Relaxed crystal structures

Cs2La2Ti3O10 (I4/mmm), relaxed in r2SCAN:
{"group": "I4/mmm", "cell": {"a": 3.92, "c": 32.301}, "sites": [["Cs", "4e", 0, 0, 0.2956], ["La", "4e", 0, 0, 0.4344], ["Ti", "2a", 0, 0, 0], ["Ti", "4e", 0, 0, 0.1274], ["O", "4c", 0, 0.5, 0], ["O", "4e", 0, 0, 0.0589], ["O", "8g", 0, 0.5, 0.1158], ["O", "4e", 0, 0, 0.1815]]}

Cs2La2ThTi2O10 (I4/mmm), relaxed in r2SCAN:
{"group": "I4/mmm", "cell": {"a": 3.972, "c": 34.894}, "sites": [["Cs", "4e", 0, 0, 0.2922], ["La", "4e", 0, 0, 0.4228], ["Th", "2a", 0, 0, 0], ["Ti", "4e", 0, 0, 0.141], ["O", "8g", 0, 0.5, 0.04], ["O", "8g", 0, 0.5, 0.1286], ["O", "4e", 0, 0, 0.1902]]}

CsLaThTiO6 (P4/nmm), relaxed in r2SCAN:
{"group": "P4/nmm", "origin": 2, "cell": {"a": 3.969, "c": 20.256}, "sites": [["Cs", "2c", 0.25, 0.25, 0.5727], ["La", "2c", 0.25, 0.25, 0.7978], ["Th", "2c", 0.25, 0.25, 0.0691], ["Ti", "2c", 0.25, 0.25, 0.3121], ["O", "2a", 0.75, 0.25, 0], ["O", "4f", 0.75, 0.25, 0.138], ["O", "4f", 0.75, 0.25, 0.2906], ["O", "2c", 0.25, 0.25, 0.3968]]}

RbLaThTiO6 (P4/nmm), relaxed in r2SCAN:
{"group": "P4/nmm", "origin": 2, "cell": {"a": 3.958, "c": 19.442}, "sites": [["Rb", "2c", 0.25, 0.25, 0.5696], ["La", "2c", 0.25, 0.25, 0.789], ["Th", "2c", 0.25, 0.25, 0.0721], ["Ti", "2c", 0.25, 0.25, 0.3265], ["O", "2a", 0.75, 0.25, 0], ["O", "4f", 0.75, 0.25, 0.1441], ["O", "4f", 0.75, 0.25, 0.3036], ["O", "2c", 0.25, 0.25, 0.4148]]}

TlLaThTiO6 (P4/nmm), relaxed in r2SCAN:
{"group": "P4/nmm", "origin": 2, "cell": {"a": 3.937, "c": 19.826}, "sites": [["Tl", "2c", 0.25, 0.25, 0.5702], ["La", "2c", 0.25, 0.25, 0.7922], ["Th", "2c", 0.25, 0.25, 0.0709], ["Ti", "2c", 0.25, 0.25, 0.3217], ["O", "2a", 0.75, 0.25, 0], ["O", "4f", 0.75, 0.25, 0.1417], ["O", "4f", 0.75, 0.25, 0.2985], ["O", "2c", 0.25, 0.25, 0.4085]]}

CsTlLa2Th2Ti2O12 (P4mm), relaxed in r2SCAN:
{"group": "P4mm", "cell": {"a": 3.952, "c": 20.276}, "sites": [["Cs", "1b", 0.5, 0.5, 0.4372], ["Tl", "1a", 0, 0, 0.589], ["La", "1b", 0.5, 0.5, 0.2036], ["La", "1a", 0, 0, 0.7983], ["Th", "1a", 0, 0, 0.07], ["Th", "1b", 0.5, 0.5, 0.9316], ["Ti", "1a", 0, 0, 0.3123], ["Ti", "1b", 0.5, 0.5, 0.6851], ["O", "2c", 0.5, 0, -0.0015], ["O", "2c", 0.5, 0, 0.1368], ["O", "2c", 0.5, 0, 0.8602], ["O", "2c", 0.5, 0, 0.2885], ["O", "2c", 0.5, 0, 0.7058], ["O", "1a", 0, 0, 0.3965], ["O", "1b", 0.5, 0.5, 0.6003]]}

CsTlLa2Th2Ti2O12 (Pmma), relaxed in r2SCAN:
{"group": "Pmma", "cell": {"a": 5.59, "b": 5.585, "c": 20.468}, "sites": [["Cs", "2e", 0.25, 0, 0.5646], ["Tl", "2f", 0.25, 0.5, 0.404], ["La", "2e", 0.25, 0, 0.799], ["La", "2f", 0.25, 0.5, 0.2005], ["Th", "2e", 0.25, 0, 0.0685], ["Th", "2f", 0.25, 0.5, 0.9315], ["Ti", "2e", 0.25, 0, 0.3108], ["Ti", "2f", 0.25, 0.5, 0.6896], ["O", "4g", 0, 0.25, 0], ["O", "8l", -0.0003, 0.2497, 0.137], ["O", "8l", 0.0016, 0.2509, 0.2885], ["O", "2e", 0.25, 0, 0.3947], ["O", "2f", 0.25, 0.5, 0.6062]]}

KTlLa2Th2Ti2O12 (Pmma), relaxed in r2SCAN:
{"group": "Pmma", "cell": {"a": 5.575, "b": 5.575, "c": 19.395}, "sites": [["K", "2e", 0.25, 0, 0.5704], ["Tl", "2f", 0.25, 0.5, 0.4322], ["La", "2e", 0.25, 0, 0.7879], ["La", "2f", 0.25, 0.5, 0.2122], ["Th", "2e", 0.25, 0, 0.0724], ["Th", "2f", 0.25, 0.5, 0.9276], ["Ti", "2e", 0.25, 0, 0.3292], ["Ti", "2f", 0.25, 0.5, 0.672], ["O", "4g", 0, 0.25, 0], ["O", "8l", 0, 0.2501, 0.1447], ["O", "8l", 0.0002, 0.2492, 0.305], ["O", "2e", 0.25, 0, 0.4181], ["O", "2f", 0.25, 0.5, 0.5837]]}

CsRbLa2Th2Ti2O12 (Pmma), relaxed in r2SCAN:
{"group": "Pmma", "cell": {"a": 5.606, "b": 5.604, "c": 19.975}, "sites": [["Cs", "2e", 0.25, 0, 0.5658], ["Rb", "2f", 0.25, 0.5, 0.4175], ["La", "2e", 0.25, 0, 0.7946], ["La", "2f", 0.25, 0.5, 0.205], ["Th", "2e", 0.25, 0, 0.0701], ["Th", "2f", 0.25, 0.5, 0.9299], ["Ti", "2e", 0.25, 0, 0.317], ["Ti", "2f", 0.25, 0.5, 0.6826], ["O", "4g", 0, 0.25, 0], ["O", "8l", -0.0001, 0.2499, 0.1401], ["O", "8l", 0.0004, 0.2506, 0.2951], ["O", "2e", 0.25, 0, 0.4028], ["O", "2f", 0.25, 0.5, 0.5966]]}

CsKLa2Th2Ti2O12 (Pmma), relaxed in r2SCAN:
{"group": "Pmma", "cell": {"a": 5.593, "b": 5.589, "c": 20.117}, "sites": [["Cs", "2e", 0.25, 0, 0.5641], ["K", "2f", 0.25, 0.5, 0.4024], ["La", "2e", 0.25, 0, 0.7955], ["La", "2f", 0.25, 0.5, 0.2038], ["Th", "2e", 0.25, 0, 0.0697], ["Th", "2f", 0.25, 0.5, 0.9303], ["Ti", "2e", 0.25, 0, 0.3158], ["Ti", "2f", 0.25, 0.5, 0.684], ["O", "4g", 0, 0.25, 0], ["O", "8l", -0.0002, 0.2498, 0.1393], ["O", "8l", 0.0012, 0.251, 0.2937], ["O", "2e", 0.25, 0, 0.4011], ["O", "2f", 0.25, 0.5, 0.5988]]}

CsRbLa2Th2Ti2O12 (P4mm), relaxed in r2SCAN:
{"group": "P4mm", "cell": {"a": 3.962, "c": 19.949}, "sites": [["Cs", "1b", 0.5, 0.5, 0.4358], ["Rb", "1a", 0, 0, 0.5816], ["La", "1b", 0.5, 0.5, 0.2057], ["La", "1a", 0, 0, 0.7947], ["Th", "1a", 0, 0, 0.0703], ["Th", "1b", 0.5, 0.5, 0.9299], ["Ti", "1a", 0, 0, 0.3171], ["Ti", "1b", 0.5, 0.5, 0.6817], ["O", "2c", 0.5, 0, -0.0006], ["O", "2c", 0.5, 0, 0.1397], ["O", "2c", 0.5, 0, 0.8591], ["O", "2c", 0.5, 0, 0.2944], ["O", "2c", 0.5, 0, 0.7033], ["O", "1a", 0, 0, 0.403], ["O", "1b", 0.5, 0.5, 0.5956]]}

CsRbLa2Th2Ti2O12 (P-4), relaxed in r2SCAN:
{"group": "P-4", "cell": {"a": 5.889, "c": 8.578}, "sites": [["Cs", "1b", 0, 0, 0.5], ["Rb", "1d", 0.5, 0.5, 0.5], ["La", "1a", 0, 0, 0], ["La", "1c", 0.5, 0.5, 0], ["Th", "2g", 0, 0.5, 0.7375], ["Ti", "2g", 0, 0.5, 0.2365], ["O", "2g", 0, 0.5, -0.0028], ["O", "2g", 0, 0.5, 0.456], ["O", "4h", 0.1908, 0.2244, 0.2084], ["O", "4h", 0.2781, 0.6892, 0.2126]]}

CsRbLa2Th2Ti2O12 (P1), relaxed in r2SCAN:
{"group": "P1", "cell": {"a": 5.873, "b": 5.904, "c": 8.594, "alpha": 90.01, "beta": 88.93, "gamma": 90.07}, "sites": [["Cs", "1a", -0.0107, 0.0098, 0.4988], ["Rb", "1a", 0.5142, 0.511, 0.5018], ["La", "1a", -0.0087, 0.9636, 0.0008], ["La", "1a", 0.5091, 0.4654, -0.0009], ["Th", "1a", 0.0076, 0.4972, 0.738], ["Th", "1a", 0.4898, -0.0007, 0.262], ["Ti", "1a", -0.007, 0.4992, 0.2391], ["Ti", "1a", 0.5046, 0.0008, 0.761], ["O", "1a", 0.9255, 0.5183, -0.0036], ["O", "1a", 0.5744, 0.0351, 0.0037], ["O", "1a", 0.0327, 0.507, 0.4544], ["O", "1a", 0.4759, -0.0012, 0.5452], ["O", "1a", 0.2057, 0.2475, 0.1853], ["O", "1a", 0.2516, 0.7174, 0.1802], ["O", "1a", 0.7912, 0.7707, 0.2347], ["O", "1a", 0.728, 0.3063, 0.2434], ["O", "1a", 0.2418, 0.2121, 0.8171], ["O", "1a", 0.2897, 0.7467, 0.8148], ["O", "1a", 0.7639, 0.8015, 0.7672], ["O", "1a", 0.6972, 0.2782, 0.7569]]}
